Relaxed structures: Li2MnTeO6

The amount of P in Li2MnTeO6 was varied, by putting it in place of one O atom (site 2 of 2) in cells of 20 and 10 atoms. In each cell the atoms and the lattice relaxed.

Li2MnTeO6 (R3), spin-polarized, relaxed in r2SCAN:
{"group": "R3", "cell": {"a": 4.98, "c": 13.088}, "sites": [["Li", "3a", 0, 0, 0.0001], ["Li", "3a", 0, 0, 0.4965], ["Mn", "3a", 0, 0, 0.2117], ["O", "9b", 0.0453, 0.3413, 0.2864], ["O", "9b", 0.0459, 0.6988, 0.787], ["Te", "3a", 0, 0, 0.7113]]}

Li2MnTeO6 (R3), spin-polarized, relaxed in PBEsol:
{"group": "R3", "cell": {"a": 4.991, "c": 13.076}, "sites": [["Li", "3a", 0, 0, 0.0005], ["Li", "3a", 0, 0, 0.4962], ["Mn", "3a", 0, 0, 0.212], ["O", "9b", 0.0441, 0.3395, 0.2858], ["O", "9b", 0.0463, 0.6961, 0.7872], ["Te", "3a", 0, 0, 0.7118]]}

P substituting for O (site 2 of 2) in Li2MnTeO6 (R3), 8.33% P, spin-polarized, relaxed in PBEsol (doubtful):
20
Lattice="-5.2468 0.064 -0.143 2.6798 -4.4374 0.1742 -2.3507 -1.6453 9.0367" pbc="T T T"
Li -2.368 -4.372 0.514
O -0.761 -1.714 0.499
O -0.374 -4.485 0.76
O -3.427 -2.734 0.802
Mn 0.092 -2.943 1.709
Li -2.703 -1.397 2.412
O -4.65 -1.354 2.647
O -1.478 -2.997 2.74
O 0.894 -4.128 3.069
Te -2.653 -4.218 3.811
Li -5.123 -2.664 4.277
O -3.173 -2.469 4.77
O -6.081 -1.118 5.078
O -0.653 -4.105 5.711
Mn -2.432 -1.51 6.124
P -1.498 -3.465 6.901
Li -2.674 -5.446 7.025
O -3.878 -2.052 7.232
O -4.305 -4.999 7.697
Te -4.77 -3.26 8.525
